Relaxed structures from a DFT study of the (22-45)[1-100] symmetric tilt grain boundary in hcp Zr

They can include metastable forms and reference structures, such as a clean host or a free molecule. Learned potentials proposed many of the starting structures, and made any amorphous part.

One form of the boundary (Zr86), relaxed in r2SCAN:
86
Lattice="5.6207 0 0 2.8103 13.1176 0 0 0 27.4287" pbc="T T T"
Zr 0.656 1.444 0.029
Zr 4.463 11.654 0.47
Zr 3.579 8.689 0.743
Zr 4.374 5.631 0.875
Zr 3.455 2.443 1.137
Zr 7.246 12.561 1.603
Zr 6.327 9.663 2.059
Zr 1.727 6.656 2.24
Zr 6.29 3.59 2.338
Zr 1.7 0.327 3.18
Zr 3.595 10.471 3.418
Zr 4.491 7.409 3.525
Zr 3.581 4.416 3.605
Zr 4.516 1.458 3.818
Zr 6.713 11.754 4.822
Zr 7.049 8.664 4.884
Zr 6.769 5.666 5.013
Zr 1.324 2.672 5.083
Zr 0.566 0.016 6.424
Zr 4.596 4.156 6.373
Zr 4.726 10.192 6.45
Zr 3.301 1.251 6.526
Zr 3.62 7.178 6.52
Zr 1.921 4.101 7.647
Zr 7.642 9.923 7.606
Zr 6.454 7.088 7.654
Zr 6.704 12.495 8.504
Zr 5.135 2.244 8.663
Zr 4.161 5.48 9.081
Zr 4.544 8.759 9.182
Zr 3.845 11.77 9.392
Zr 2.243 1.554 9.829
Zr 1.103 4.391 10.475
Zr 2.067 7.411 10.517
Zr 6.902 10.477 10.789
Zr 4.963 0.56 11.299
Zr 3.912 3.573 11.568
Zr 4.907 6.63 11.754
Zr 3.886 9.56 12.106
Zr 5 12.537 12.287
Zr 1.288 2.459 12.84
Zr 1.983 5.57 13.173
Zr 6.779 8.646 13.311
Zr 7.775 11.674 13.743
Zr 3.968 1.464 14.184
Zr 4.852 4.429 14.458
Zr 4.057 7.486 14.59
Zr 4.976 10.674 14.852
Zr 1.185 0.556 15.317
Zr 2.104 3.454 15.773
Zr 6.704 6.461 15.955
Zr 2.141 9.527 16.053
Zr 6.731 12.79 16.894
Zr 4.836 2.647 17.132
Zr 3.94 5.708 17.24
Zr 4.85 8.702 17.32
Zr 3.915 11.659 17.532
Zr 1.718 1.364 18.537
Zr 1.382 4.454 18.598
Zr 1.662 7.451 18.728
Zr 7.107 10.445 18.797
Zr 3.835 8.961 20.087
Zr 7.865 13.101 20.138
Zr 3.705 2.925 20.164
Zr 4.811 5.94 20.234
Zr 5.13 11.867 20.24
Zr 0.789 3.195 21.321
Zr 1.977 6.029 21.368
Zr 6.51 9.016 21.361
Zr 1.727 0.623 22.218
Zr 3.296 10.874 22.377
Zr 4.27 7.637 22.796
Zr 3.887 4.358 22.897
Zr 4.586 1.347 23.106
Zr 6.188 11.564 23.543
Zr 6.364 5.707 24.231
Zr 7.328 8.727 24.189
Zr 1.529 2.641 24.503
Zr 3.468 12.558 25.013
Zr 4.519 9.545 25.282
Zr 3.524 6.488 25.469
Zr 4.545 3.558 25.82
Zr 3.431 0.58 26.001
Zr 7.143 10.659 26.555
Zr 6.448 7.547 26.887
Zr 1.652 4.472 27.025

One form of the boundary (Zr78), relaxed in r2SCAN:
78
Lattice="5.6207 0 0 2.8103 13.1176 0 0 0 24.8702" pbc="T T T"
Zr 4.818 0.342 0.084
Zr 6.711 10.464 0.218
Zr 2.154 7.577 0.836
Zr 1.114 4.678 1.102
Zr 1.733 1.656 1.487
Zr 4.139 11.62 1.551
Zr 4.945 8.502 1.831
Zr 3.937 5.542 2.34
Zr 4.839 2.86 2.944
Zr 6.587 13.072 2.986
Zr 7.636 10.05 3.052
Zr 6.473 6.309 4.029
Zr 1.943 3.326 4.137
Zr 0.947 0.276 4.179
Zr 3.64 7.508 4.335
Zr 4.768 10.396 4.29
Zr 4.215 1.673 5.674
Zr 4.215 4.753 5.674
Zr 7.026 8.765 5.674
Zr 7.026 11.788 5.674
Zr 4.791 7.508 7.013
Zr 3.663 10.396 7.057
Zr 1.863 0.276 7.169
Zr 0.867 3.326 7.211
Zr 1.958 6.309 7.319
Zr 6.416 10.05 8.296
Zr 3.592 2.86 8.404
Zr 7.464 13.072 8.361
Zr 4.494 5.542 9.008
Zr 3.486 8.502 9.517
Zr 4.292 11.62 9.797
Zr 1.077 1.656 9.86
Zr 1.696 4.678 10.245
Zr 6.277 7.577 10.511
Zr 7.34 10.464 11.13
Zr 3.613 0.342 11.264
Zr 4.521 3.425 11.43
Zr 3.643 6.559 11.892
Zr 4.521 9.692 12.353
Zr 3.613 12.776 12.519
Zr 1.72 2.654 12.653
Zr 6.277 5.541 13.272
Zr 7.317 8.439 13.538
Zr 6.698 11.462 13.923
Zr 4.292 1.498 13.986
Zr 3.486 4.616 14.266
Zr 4.494 7.576 14.775
Zr 1.844 0.045 15.422
Zr 3.592 10.258 15.379
Zr 0.795 3.068 15.487
Zr 1.958 6.809 16.464
Zr 6.488 9.791 16.572
Zr 7.484 12.842 16.614
Zr 3.663 2.721 16.726
Zr 4.791 5.609 16.77
Zr 1.405 1.33 18.109
Zr 1.405 4.353 18.109
Zr 4.215 8.365 18.109
Zr 4.215 11.445 18.109
Zr 3.64 5.609 19.448
Zr 4.768 2.721 19.493
Zr 7.564 9.791 19.646
Zr 6.568 12.842 19.604
Zr 6.473 6.809 19.754
Zr 2.015 3.068 20.731
Zr 0.967 0.045 20.797
Zr 4.839 10.258 20.839
Zr 3.937 7.576 21.443
Zr 4.945 4.616 21.952
Zr 4.139 1.498 22.232
Zr 7.354 11.462 22.296
Zr 6.735 8.439 22.681
Zr 2.154 5.541 22.947
Zr 1.091 2.654 23.565
Zr 4.818 12.776 23.699
Zr 3.91 9.692 23.865
Zr 4.788 6.559 24.327
Zr 3.91 3.425 24.788

One form of the boundary (Zr162), relaxed in r2SCAN:
162
Lattice="11.2413 0 0 2.8103 13.1176 0 0 0 25.8837" pbc="T T T"
Zr 1.707 3.454 0.258
Zr 7.335 3.458 0.251
Zr 0.835 0.434 0.499
Zr 6.431 0.444 0.506
Zr 4.506 10.513 0.693
Zr 10.13 10.543 0.715
Zr 9.214 7.498 0.766
Zr 3.564 7.551 0.769
Zr 4.601 4.568 1.126
Zr 10.121 4.55 1.254
Zr 9.384 1.615 1.833
Zr 3.824 1.669 1.91
Zr 7.1 11.696 2.005
Zr 12.777 11.741 2.004
Zr 6.755 8.646 2.141
Zr 12.386 8.761 2.083
Zr 1.448 5.731 2.285
Zr 7.283 5.518 2.574
Zr 11.825 2.931 3.362
Zr 10.22 7.189 3.407
Zr 1.89 0.063 3.546
Zr 6.19 2.863 3.5
Zr 4.686 7.131 3.519
Zr 10.312 13.112 3.548
Zr 9.201 10.17 3.643
Zr 3.266 4.227 3.73
Zr 3.597 10.194 3.666
Zr 9.06 3.102 4.51
Zr 10.308 0.099 4.664
Zr 1.911 7.235 4.737
Zr 12.05 10.237 4.72
Zr 7.628 12.948 4.733
Zr 7.573 7.184 4.834
Zr 6.404 10.151 4.77
Zr 3.768 2.266 5.597
Zr 10.779 5.335 5.589
Zr 5.145 5.176 5.722
Zr 9.786 8.503 6.148
Zr 4.126 8.552 6.183
Zr 0.776 1.835 6.29
Zr 10.073 11.714 6.316
Zr 4.406 11.918 6.276
Zr 6.813 1.655 6.449
Zr 2.171 4.591 6.862
Zr 7.8 4.62 6.884
Zr 12.311 7.466 7.541
Zr 6.646 7.448 7.564
Zr 7.652 10.407 7.612
Zr 13.234 10.49 7.587
Zr 9.546 0.385 7.764
Zr 4.055 0.284 7.885
Zr 10.387 3.518 8.085
Zr 4.889 3.441 8.299
Zr 3.861 6.532 8.6
Zr 9.502 6.53 8.555
Zr 4.825 9.684 8.827
Zr 10.462 9.641 8.863
Zr 2.035 2.382 9.221
Zr 3.828 12.578 9.201
Zr 9.509 12.598 9.194
Zr 7.686 2.442 9.431
Zr 12.356 5.434 9.786
Zr 6.767 5.483 9.855
Zr 2.039 8.643 10.233
Zr 7.675 8.605 10.284
Zr 6.738 11.572 10.508
Zr 12.346 11.618 10.495
Zr 10.41 1.456 10.723
Zr 4.77 1.42 10.799
Zr 3.881 4.409 11.014
Zr 9.527 4.461 11.002
Zr 4.901 7.606 11.323
Zr 10.524 7.583 11.316
Zr 3.937 10.607 11.792
Zr 9.573 10.625 11.77
Zr 2.05 0.438 12.086
Zr 7.675 0.45 12.128
Zr 1.091 3.392 12.197
Zr 6.694 3.42 12.288
Zr 2.1 6.511 12.515
Zr 7.645 6.531 12.641
Zr 6.717 9.66 13.193
Zr 12.345 9.663 13.2
Zr 7.62 12.674 13.448
Zr 13.216 12.684 13.441
Zr 9.545 2.605 13.634
Zr 3.922 2.575 13.657
Zr 4.837 5.619 13.708
Zr 10.488 5.567 13.711
Zr 9.451 8.549 14.067
Zr 3.93 8.567 14.196
Zr 4.667 11.503 14.775
Zr 1.275 1.377 14.946
Zr 6.952 1.421 14.946
Zr 10.228 11.449 14.851
Zr 1.666 4.356 15.025
Zr 7.297 4.472 15.083
Zr 12.604 7.387 15.227
Zr 6.768 7.6 15.515
Zr 3.832 5.929 16.349
Zr 2.227 10.186 16.304
Zr 7.862 10.254 16.442
Zr 3.739 0.006 16.49
Zr 9.366 5.986 16.46
Zr 12.162 13.055 16.488
Zr 4.851 2.948 16.584
Zr 10.454 2.924 16.608
Zr 10.785 8.891 16.672
Zr 4.991 10.015 17.452
Zr 3.744 13.019 17.606
Zr 6.423 0.17 17.675
Zr 2.002 2.881 17.662
Zr 7.648 2.967 17.711
Zr 12.141 5.883 17.679
Zr 6.479 5.934 17.776
Zr 3.273 7.782 18.531
Zr 10.284 10.852 18.539
Zr 8.907 7.941 18.663
Zr 4.266 4.615 19.09
Zr 9.925 4.566 19.125
Zr 9.646 1.2 19.218
Zr 13.276 11.283 19.232
Zr 3.979 1.403 19.257
Zr 7.239 11.463 19.391
Zr 6.252 8.497 19.826
Zr 11.881 8.526 19.804
Zr 0.818 2.627 20.529
Zr 1.74 5.652 20.483
Zr 7.405 5.67 20.505
Zr 6.4 2.71 20.554
Zr 4.505 12.733 20.706
Zr 9.997 12.834 20.827
Zr 3.665 9.599 21.027
Zr 9.163 9.676 21.241
Zr 4.55 6.588 21.496
Zr 10.19 6.586 21.541
Zr 9.227 3.434 21.769
Zr 3.589 3.476 21.805
Zr 4.542 0.519 22.136
Zr 10.224 0.539 22.143
Zr 12.017 10.736 22.163
Zr 6.365 10.676 22.372
Zr 1.695 7.684 22.728
Zr 7.284 7.634 22.797
Zr 6.377 4.512 23.226
Zr 12.012 4.475 23.174
Zr 1.706 1.5 23.437
Zr 7.313 1.545 23.45
Zr 3.641 11.662 23.664
Zr 9.282 11.698 23.741
Zr 4.525 8.657 23.944
Zr 10.17 8.709 23.956
Zr 3.528 5.534 24.258
Zr 9.15 5.511 24.265
Zr 4.479 2.493 24.712
Zr 10.115 2.511 24.733
Zr 12.002 12.679 25.028
Zr 12.96 9.726 25.139
Zr 6.376 12.667 25.069
Zr 7.357 9.697 25.23
Zr 11.952 6.606 25.457
Zr 6.406 6.587 25.583

One form of the boundary (Zr82), relaxed in r2SCAN:
82
Lattice="5.6207 0 0 2.8103 13.1176 0 0 0 26.1457" pbc="T T T"
Zr 2.176 5.127 0.027
Zr 3.061 2.114 0.277
Zr 4.853 12.058 0.504
Zr 5.782 9.012 0.982
Zr 4.908 6.108 1.366
Zr 5.901 3.142 1.477
Zr 4.886 0.07 1.76
Zr 3.091 9.934 2.5
Zr 2.188 6.971 2.706
Zr 3.058 3.925 2.9
Zr 2.122 0.917 2.968
Zr 5.898 11.046 3.183
Zr 5.678 5.139 4.205
Zr 5.279 8.215 4.168
Zr 5.34 2.164 4.325
Zr 2.716 12.243 4.475
Zr 3.192 0.635 5.712
Zr 3.295 6.627 5.771
Zr 7.587 9.56 5.761
Zr 2.202 3.639 5.878
Zr 4.696 10.838 5.889
Zr 6.212 6.374 6.949
Zr 0.513 0.588 6.983
Zr 5.037 3.551 7.004
Zr 5.288 8.938 7.831
Zr 6.549 11.818 7.983
Zr 2.745 1.957 8.418
Zr 3.141 5.233 8.536
Zr 2.436 8.208 8.731
Zr 3.633 11.129 9.166
Zr 5.299 0.896 9.815
Zr 6.299 3.902 9.869
Zr 5.49 6.909 10.142
Zr 6.344 10.063 10.609
Zr 2.491 0.023 10.862
Zr 3.503 3.116 11.101
Zr 2.535 6.03 11.489
Zr 3.553 8.971 11.651
Zr 2.637 12.047 12.104
Zr 0.712 2.104 12.558
Zr 5.401 5.056 12.784
Zr 6.255 7.99 13.1
Zr 5.37 11.003 13.35
Zr 3.578 1.059 13.577
Zr 2.649 4.106 14.055
Zr 3.523 7.009 14.439
Zr 2.53 9.976 14.55
Zr 3.545 13.047 14.832
Zr 5.34 3.184 15.572
Zr 6.243 6.147 15.779
Zr 5.373 9.193 15.973
Zr 6.309 12.201 16.041
Zr 2.533 2.072 16.256
Zr 3.152 4.903 17.241
Zr 2.753 7.979 17.278
Zr 3.091 10.953 17.398
Zr 5.715 0.875 17.548
Zr 0.844 3.558 18.834
Zr 5.136 6.49 18.844
Zr 5.239 12.482 18.785
Zr 3.735 2.28 18.962
Zr 6.229 9.479 18.95
Zr 2.219 6.743 20.022
Zr 3.394 9.567 20.077
Zr 7.918 12.529 20.055
Zr 3.143 4.179 20.903
Zr 1.882 1.299 21.056
Zr 5.686 11.161 21.491
Zr 5.29 7.885 21.608
Zr 5.995 4.909 21.804
Zr 4.798 1.988 22.239
Zr 2.132 9.216 22.942
Zr 3.132 12.222 22.888
Zr 2.941 6.209 23.215
Zr 2.087 3.054 23.682
Zr 5.94 13.095 23.935
Zr 4.928 10.002 24.174
Zr 5.896 7.088 24.562
Zr 4.878 4.146 24.724
Zr 5.794 1.07 25.177
Zr 7.719 11.013 25.631
Zr 3.03 8.062 25.856

The cleaved cell (Zr86, net moment 1.2 μB), relaxed in r2SCAN:
86
Lattice="5.6207 0 0 2.8103 13.1176 0 0 0 40.4287" pbc="T T F"
Zr 5.446 11.289 7.143
Zr 4.812 0.391 7.16
Zr 5.653 5.321 7.242
Zr 1.899 7.605 7.232
Zr 2.591 2.493 7.423
Zr 4.633 8.081 8.082
Zr 2.609 10.611 8.259
Zr 5.518 2.89 8.923
Zr 1.401 0.073 8.998
Zr 3.011 5.254 8.951
Zr 5.459 10.126 9.988
Zr 5.772 6.071 10.131
Zr 6.939 12.96 10.063
Zr 2.351 8.19 10.206
Zr 2.651 2.699 10.483
Zr 1.04 0.758 11.797
Zr 3.077 10.87 11.773
Zr 5.233 3.695 11.91
Zr 2.561 5.484 12.137
Zr 4.5 7.966 12.226
Zr 5.914 11.307 12.869
Zr 4.012 1.153 13.09
Zr 7.251 8.473 13.28
Zr 1.462 2.83 13.979
Zr 5.855 5.723 14.028
Zr 3.401 12.595 14.456
Zr 4.155 9.593 14.792
Zr 3.076 6.542 15.045
Zr 4.168 3.542 15.246
Zr 3.105 0.615 15.825
Zr 6.985 10.733 15.91
Zr 6.082 7.701 16.333
Zr 1.325 4.509 16.728
Zr 5.928 1.489 16.888
Zr 4.147 11.608 17.319
Zr 3.163 8.637 17.657
Zr 4.191 5.604 17.835
Zr 3.291 2.567 18.231
Zr 6.97 12.618 18.592
Zr 6.029 9.617 18.825
Zr 6.958 6.583 19.171
Zr 5.992 3.581 19.555
Zr 1.349 0.571 19.795
Zr 3.251 10.639 20.182
Zr 4.172 7.574 20.475
Zr 3.207 4.563 20.738
Zr 4.152 1.536 21.113
Zr 6.006 11.636 21.431
Zr 6.981 8.61 21.707
Zr 6.055 5.585 22.066
Zr 1.356 2.542 22.391
Zr 3.233 12.631 22.683
Zr 4.159 9.598 23.022
Zr 3.212 6.583 23.339
Zr 4.163 3.575 23.63
Zr 3.238 0.54 23.979
Zr 6.976 10.617 24.282
Zr 6.048 7.597 24.585
Zr 1.346 4.562 24.93
Zr 0.4 1.528 25.249
Zr 4.179 11.624 25.566
Zr 3.228 8.614 25.906
Zr 4.172 5.587 26.214
Zr 3.226 2.542 26.499
Zr 6.983 12.609 26.816
Zr 6.024 9.58 27.146
Zr 6.974 6.583 27.442
Zr 6.049 3.549 27.769
Zr 1.334 0.507 28.118
Zr 3.27 10.594 28.454
Zr 4.123 7.57 28.804
Zr 3.216 4.554 29.061
Zr 4.229 1.535 29.373
Zr 5.996 11.676 29.726
Zr 6.993 8.667 30.04
Zr 6.024 5.574 30.304
Zr 1.364 2.484 30.603
Zr 3.144 12.488 31.069
Zr 4.206 9.499 31.352
Zr 3.091 6.51 31.638
Zr 4.26 3.543 31.94
Zr 3.179 0.567 32.095
Zr 6.887 10.561 32.457
Zr 6.019 7.438 32.675
Zr 1.318 4.335 32.999
Zr 0.34 1.384 33.286

The cleaved cell (Zr86, net moment 1.2 μB), relaxed in r2SCAN under constraints:
86
Lattice="5.6207 0 0 2.8103 13.1176 0 0 0 40.4287" pbc="T T F"
Zr 1.089 2.347 6.925
Zr 2.073 5.304 7.202
Zr 6.776 8.395 7.517
Zr 7.639 11.52 7.756
Zr 3.918 1.528 8.106
Zr 5.014 4.502 8.254
Zr 3.847 7.46 8.571
Zr 4.963 10.455 8.844
Zr 1.095 0.339 9.117
Zr 2.119 3.467 9.603
Zr 6.764 6.538 9.899
Zr 2.121 9.617 10.161
Zr 6.749 12.632 10.493
Zr 4.988 2.494 10.818
Zr 3.989 5.508 11.137
Zr 4.87 8.536 11.403
Zr 3.998 11.574 11.712
Zr 2.097 1.484 12.071
Zr 1.181 4.481 12.469
Zr 2.098 7.511 12.751
Zr 6.807 10.567 13.039
Zr 4.951 0.514 13.414
Zr 3.96 3.508 13.716
Zr 4.922 6.52 13.983
Zr 3.948 9.571 14.274
Zr 4.95 12.6 14.557
Zr 1.22 2.499 14.999
Zr 2.047 5.527 15.322
Zr 6.794 8.621 15.515
Zr 7.775 11.674 15.93
Zr 3.968 1.464 16.371
Zr 4.852 4.429 16.645
Zr 4.057 7.486 16.776
Zr 4.976 10.674 17.038
Zr 1.185 0.556 17.504
Zr 2.104 3.454 17.96
Zr 6.704 6.461 18.141
Zr 2.141 9.527 18.239
Zr 6.731 12.79 19.081
Zr 4.836 2.647 19.319
Zr 3.94 5.708 19.426
Zr 4.85 8.702 19.506
Zr 3.915 11.659 19.719
Zr 1.718 1.364 20.723
Zr 1.382 4.454 20.785
Zr 1.662 7.451 20.914
Zr 7.107 10.445 20.984
Zr 3.835 8.961 22.274
Zr 7.865 13.101 22.325
Zr 3.705 2.925 22.351
Zr 4.811 5.94 22.421
Zr 5.13 11.867 22.427
Zr 0.789 3.195 23.507
Zr 6.51 9.016 23.548
Zr 1.977 6.029 23.555
Zr 1.727 0.623 24.405
Zr 3.296 10.874 24.564
Zr 4.27 7.637 24.983
Zr 3.887 4.358 25.083
Zr 4.586 1.347 25.293
Zr 6.188 11.564 25.73
Zr 6.364 5.707 26.418
Zr 7.328 8.727 26.376
Zr 1.529 2.641 26.69
Zr 3.468 12.558 27.2
Zr 4.519 9.545 27.469
Zr 3.524 6.488 27.655
Zr 4.545 3.558 28.007
Zr 3.431 0.58 28.188
Zr 7.143 10.659 28.741
Zr 6.448 7.547 29.074
Zr 1.652 4.472 29.212
Zr 0.628 1.485 29.589
Zr 4.542 11.706 30.062
Zr 3.507 8.7 30.316
Zr 4.423 5.586 30.518
Zr 3.474 2.432 30.804
Zr 7.335 12.497 31.282
Zr 6.322 9.484 31.607
Zr 1.793 6.494 31.864
Zr 6.199 3.537 32.093
Zr 1.668 0.629 32.41
Zr 3.617 10.573 32.743
Zr 4.481 7.408 32.911
Zr 3.53 4.298 33.205
Zr 4.538 1.425 33.504

The cleaved cell (Zr86, net moment 0.5 μB), relaxed in r2SCAN under constraints:
86
Lattice="5.6207 0 0 2.8103 13.1176 0 0 0 40.4287" pbc="T T F"
Zr 6.555 12.877 6.945
Zr 3.976 5.376 7.18
Zr 4.916 8.306 7.458
Zr 3.847 11.517 7.703
Zr 1.58 1.549 7.884
Zr 1.16 4.624 8.412
Zr 2.251 7.533 8.522
Zr 6.68 10.465 8.775
Zr 3.938 3.324 9.285
Zr 5.006 0.434 9.439
Zr 4.94 6.454 9.885
Zr 3.943 9.606 10.101
Zr 5.019 12.688 10.275
Zr 1.27 2.587 10.798
Zr 2.156 5.519 11.152
Zr 6.785 8.628 11.324
Zr 7.775 11.674 11.758
Zr 3.968 1.464 12.2
Zr 4.852 4.429 12.473
Zr 4.057 7.486 12.605
Zr 4.976 10.674 12.867
Zr 1.185 0.556 13.333
Zr 2.104 3.454 13.788
Zr 6.704 6.461 13.97
Zr 2.141 9.527 14.068
Zr 6.731 12.79 14.91
Zr 4.836 2.647 15.147
Zr 3.94 5.708 15.255
Zr 4.85 8.702 15.335
Zr 3.915 11.659 15.548
Zr 1.718 1.364 16.552
Zr 1.382 4.454 16.614
Zr 1.662 7.451 16.743
Zr 7.107 10.445 16.813
Zr 3.835 8.961 18.102
Zr 3.705 2.925 18.18
Zr 4.811 5.94 18.249
Zr 7.865 13.101 18.153
Zr 5.13 11.867 18.256
Zr 0.789 3.195 19.336
Zr 1.977 6.029 19.383
Zr 6.51 9.016 19.376
Zr 1.727 0.623 20.233
Zr 3.296 10.874 20.393
Zr 4.27 7.637 20.811
Zr 3.887 4.358 20.912
Zr 4.586 1.347 21.122
Zr 6.188 11.564 21.559
Zr 6.364 5.707 22.247
Zr 7.328 8.727 22.204
Zr 1.529 2.641 22.518
Zr 3.468 12.558 23.029
Zr 4.519 9.545 23.298
Zr 3.524 6.488 23.484
Zr 4.545 3.558 23.836
Zr 3.431 0.58 24.016
Zr 7.143 10.659 24.57
Zr 6.448 7.547 24.903
Zr 1.652 4.472 25.041
Zr 0.705 1.496 25.421
Zr 4.492 11.661 25.875
Zr 3.523 8.636 26.131
Zr 4.422 5.593 26.387
Zr 3.507 2.516 26.701
Zr 7.276 12.639 26.977
Zr 6.333 9.575 27.394
Zr 1.673 6.551 27.683
Zr 6.326 3.541 27.921
Zr 1.606 0.516 28.359
Zr 3.541 10.58 28.704
Zr 4.412 7.538 28.991
Zr 3.53 4.523 29.25
Zr 4.532 1.531 29.588
Zr 6.288 11.673 29.922
Zr 7.269 8.658 30.26
Zr 6.313 5.559 30.518
Zr 1.654 2.493 30.799
Zr 3.438 12.48 31.297
Zr 4.502 9.475 31.565
Zr 3.388 6.485 31.823
Zr 4.551 3.536 32.155
Zr 3.454 0.563 32.301
Zr 7.169 10.547 32.662
Zr 6.318 7.423 32.895
Zr 1.614 4.323 33.209
Zr 0.62 1.379 33.483
